Computed properties of Sc2Co3Au4 (Fmmm)

This crystal was modelled from Sc2Co3Cu4 (Fmmm; itself a constructed crystal) by replacing Cu by Au.

How was it computed?
r2SCAN: meta-GGA DFT (VASP), gave the structure
PBEsol: plane-wave DFT (Quantum ESPRESSO), relaxed for itself
MACE-MPA-0: machine-learned potential, relaxed for itself
BEEF-vdW: plane-wave DFT (VASP), at the r2SCAN geometry

Computing times, on virtual CPUs of a shared Intel Xeon server
Method | k-points | One run
r2SCAN (VASP) | 8×8×8 | not given
PBEsol (Quantum ESPRESSO) | 8×8×8 | 10 min on 16 CPUs
BEEF-vdW (VASP) | 8×8×8 | not given
MACE-MPA-0 | n/a | under 1 s on 1 CPU
PBEsol+DMFT (w2dynamics) | 8×8×8 | not given
One run is the wall time to compute the 9-atom cell from scratch, at fixed geometry with those k-points, plus any analysis of its bands, orbitals and charges, which differs between methods. DMFT's k-points and times are for primitive cells, which can have fewer atoms, and one run covers its bands and all the iterations of its loop.

A machine-learned potential finds that this structure, once disturbed, distorts and gains at least 6 meV per atom. r2SCAN tends to overstate a metal's moments. BEEF-vdW is a GGA with nonlocal correlation for dispersion forces, fitted with surface chemistry in mind. The density of states is a broadened average over interpolated bands, and can be 20% or more from the value at the Fermi level itself. The spins were started parallel, and another order may lie lower.

What does the calculation predict?
Property | r2SCAN | PBEsol | MACE-MPA-0 | BEEF-vdW
Formation energy (eV/atom) | −0.451 | −0.412 | −0.372 | n/a
Spin moment per atom (μB) | 0.44 | 0.39 | n/a | 0.38
Volume per atom (Å³) | 15.96 | 15.30 | 16.05 | n/a
Density of states within 0.4 eV of E_F (states/eV per atom) | 0.57 | 0.76 | n/a | 0.72

It has no band gap in r2SCAN. Dynamical mean-field theory (PBEsol+DMFT in w2dynamics; U = 7.3 eV and J = 0.88 eV on Co d) describes the paramagnet at 600 K. Such results depend on U and J. The paramagnet is a metal whose quasiparticles are damped, so its mass enhancement is rough. It has a mass enhancement of 2.5 and unscreened d moments of up to 0.9 μB.

What is known of its stability?
At 0 K, MACE-MPA-0 finds it unstable against strain.

Where are the atoms?
Orthorhombic, Fmmm (No. 69), with a = 4.898 Å, b = 8.669 Å, c = 13.527 Å
Sc 8i (0, 0, 0.3797)
Co 4a (0, 0, 0), 8e (1/4, 1/4, 0)
Au 16m (0, 0.161, 0.1679)